Relaxed crystal structures

AgYW2O8 (P-1), relaxed in r2SCAN:
{"group": "P-1", "cell": {"a": 5.2, "b": 5.71, "c": 6.301, "alpha": 63.62, "beta": 68.51, "gamma": 87.53}, "sites": [["Ag", "1a", 0, 0, 0], ["Y", "1e", 0.5, 0.5, 0], ["W", "2i", 0.261, 0.8208, 0.4808], ["O", "2i", 0.1303, 0.1916, 0.3135], ["O", "2i", 0.248, 0.7135, 0.2615], ["O", "2i", 0.2896, 0.5225, 0.7315], ["O", "2i", 0.3882, -0.0307, 0.7196]]}

YCuW2O8 (P-1), relaxed in r2SCAN:
{"group": "P-1", "cell": {"a": 4.999, "b": 6.039, "c": 6.125, "alpha": 69.1, "beta": 64.51, "gamma": 88.09}, "sites": [["Cu", "1a", 0, 0, 0], ["Y", "1e", 0.5, 0.5, 0], ["W", "2i", 0.264, 0.8288, 0.4798], ["O", "2i", 0.1611, 0.1684, 0.3065], ["O", "2i", 0.252, 0.7133, 0.255], ["O", "2i", 0.2757, 0.5719, 0.7337], ["O", "2i", 0.3388, 0.0242, 0.7042]]}

BiCuW2O8 (P-1), relaxed in r2SCAN:
{"group": "P-1", "cell": {"a": 5.01, "b": 6.161, "c": 6.207, "alpha": 69.28, "beta": 64.27, "gamma": 87.93}, "sites": [["Cu", "1a", 0, 0, 0], ["Bi", "1e", 0.5, 0.5, 0], ["W", "2i", 0.2675, 0.8333, 0.4768], ["O", "2i", 0.1579, 0.1623, 0.3101], ["O", "2i", 0.2491, 0.724, 0.2541], ["O", "2i", 0.2709, 0.5756, 0.7256], ["O", "2i", 0.3359, 0.0228, 0.7032]]}

AgVWO6 (Cm), relaxed in r2SCAN:
{"group": "Cm", "cell": {"a": 9.501, "b": 3.677, "c": 7.235, "beta": 112.67}, "sites": [["Ag", "2a", 0, 0, 0], ["V", "2a", 0.8099, 0, 0.3484], ["W", "2a", 0.1728, 0, 0.612], ["O", "2a", 0.6734, 0, 0.1272], ["O", "2a", 0.3229, 0, 0.8451], ["O", "2a", 0.9723, 0, 0.307], ["O", "2a", 0.013, 0, 0.6787], ["O", "2a", 0.6822, 0, 0.5421], ["O", "2a", 0.2948, 0, 0.422]]}

TlAgW2O8 (P-1), relaxed in r2SCAN:
{"group": "P-1", "cell": {"a": 5.087, "b": 5.891, "c": 6.315, "alpha": 64.75, "beta": 68.72, "gamma": 90.19}, "sites": [["Ag", "1a", 0, 0, 0], ["Tl", "1e", 0.5, 0.5, 0], ["W", "2i", 0.2586, 0.8198, 0.4872], ["O", "2i", 0.1507, 0.1778, 0.3116], ["O", "2i", 0.237, 0.7071, 0.2763], ["O", "2i", 0.2715, 0.5373, 0.7494], ["O", "2i", 0.3677, 0.0087, 0.6964]]}

Ag2PbWO6 (R3), relaxed in r2SCAN:
{"group": "R3", "cell": {"a": 5.565, "c": 15.643}, "sites": [["Ag", "3a", 0, 0, 0.358], ["Ag", "3a", 0, 0, 0.6257], ["Pb", "3a", 0, 0, 0.1363], ["W", "3a", 0, 0, 0.8422], ["O", "9b", 0.3498, 0.0722, 0.2311], ["O", "9b", 0.3857, 0.312, 0.0871]]}

TlAgW2O8 (P2), relaxed in r2SCAN:
{"group": "P2", "cell": {"a": 5.116, "b": 5.931, "c": 5.102, "beta": 90.9}, "sites": [["Ag", "1c", 0.5, 0.685, 0], ["Tl", "1d", 0.5, 0.2975, 0.5], ["W", "1a", 0, 0.1514, 0], ["W", "1b", 0, 0.7982, 0.5], ["O", "2e", 0.1802, 0.8887, 0.1989], ["O", "2e", 0.2112, 0.0827, 0.6939], ["O", "2e", 0.237, 0.3405, 0.1384], ["O", "2e", 0.2415, 0.6068, 0.6217]]}

TlCuW2O8 (P2), relaxed in r2SCAN:
{"group": "P2", "cell": {"a": 4.907, "b": 5.917, "c": 5.011, "beta": 91.41}, "sites": [["Cu", "1c", 0.5, 0.71, 0], ["Tl", "1d", 0.5, 0.3214, 0.5], ["W", "1a", 0, 0.1587, 0], ["W", "1b", 0, 0.8103, 0.5], ["O", "2e", 0.2051, 0.8901, 0.1948], ["O", "2e", 0.2074, 0.0899, 0.6903], ["O", "2e", 0.2433, 0.357, 0.135], ["O", "2e", 0.2508, 0.6277, 0.6556]]}

TlCuW2O8 (P-1), relaxed in r2SCAN:
{"group": "P-1", "cell": {"a": 4.995, "b": 6.007, "c": 6.111, "alpha": 67.46, "beta": 65.23, "gamma": 88.86}, "sites": [["Cu", "1a", 0, 0, 0], ["Tl", "1e", 0.5, 0.5, 0], ["W", "2i", 0.2657, 0.8257, 0.4797], ["O", "2i", 0.1586, 0.1713, 0.3042], ["O", "2i", 0.2415, 0.7231, 0.2524], ["O", "2i", 0.2744, 0.5552, 0.7347], ["O", "2i", 0.3379, 0.0181, 0.7056]]}
